Relaxed crystal structures

Sc3Se2S2 (C2/m), relaxed in r2SCAN:
{"group": "C2/m", "cell": {"a": 12.345, "b": 3.723, "c": 6.575, "beta": 99.48}, "sites": [["Sc", "2a", 0, 0, 0], ["Sc", "4i", 0.2448, 0, 0.7498], ["Se", "4i", 0.1234, 0, 0.3737], ["S", "4i", 0.3726, 0, 0.1114]]}

Sc3Se2S2 (Cmmm), relaxed in r2SCAN:
{"group": "Cmmm", "cell": {"a": 7.407, "b": 10.703, "c": 3.722}, "sites": [["Sc", "2a", 0, 0, 0], ["Sc", "4f", 0.25, 0.25, 0.5], ["Se", "4h", 0.2598, 0, 0.5], ["S", "4i", 0, 0.2438, 0]]}

Sc5AsTe5 (C2/m), relaxed in r2SCAN:
{"group": "C2/m", "cell": {"a": 12.937, "b": 5.805, "c": 8.166, "beta": 108.61}, "sites": [["Sc", "2a", 0, 0, 0], ["Sc", "4i", 0.3444, 0, 0.1589], ["Sc", "4i", 0.3466, 0, 0.686], ["As", "2b", 0, 0.5, 0], ["Te", "2d", 0, 0.5, 0.5], ["Te", "4i", 0.1656, 0, 0.8277], ["Te", "4i", 0.1718, 0, 0.3347]]}

Sc5AsTe5 (Cm), relaxed in r2SCAN:
{"group": "Cm", "cell": {"a": 7.135, "b": 12.236, "c": 7.146, "beta": 110.33}, "sites": [["Sc", "2a", 0.008, 0, 0.992], ["Sc", "4b", 0.9725, 0.3417, 0.9812], ["Sc", "4b", 0.0105, 0.1533, 0.5143], ["As", "2a", 0.2388, 0, 0.7541], ["Te", "2a", 0.7449, 0, 0.2418], ["Te", "4b", 0.2446, 0.1718, 0.2486], ["Te", "4b", 0.7351, 0.1628, 0.7389]]}

Sc6Se2S3 (C2/m), relaxed in r2SCAN:
{"group": "C2/m", "cell": {"a": 6.404, "b": 11.106, "c": 6.496, "beta": 109.42}, "sites": [["Sc", "4i", 0.2583, 0, 0.2765], ["Sc", "8j", 0.2447, 0.166, 0.732], ["Se", "4g", 0, 0.1652, 0], ["S", "2c", 0, 0, 0.5], ["S", "4h", 0, 0.3305, 0.5]]}

Sc2BiSe (R-3m), relaxed in r2SCAN:
{"group": "R-3m", "cell": {"a": 4.028, "c": 20.115}, "sites": [["Sc", "6c", 0, 0, 0.242], ["Bi", "3a", 0, 0, 0], ["Se", "3b", 0, 0, 0.5]]}

Sc2BiSe (P63/mmc), relaxed in r2SCAN:
{"group": "P6_3/mmc", "cell": {"a": 4.024, "c": 13.463}, "sites": [["Sc", "4f", "1/3", "2/3", 0.1122], ["Bi", "2d", "1/3", "2/3", 0.75], ["Se", "2a", 0, 0, 0]]}
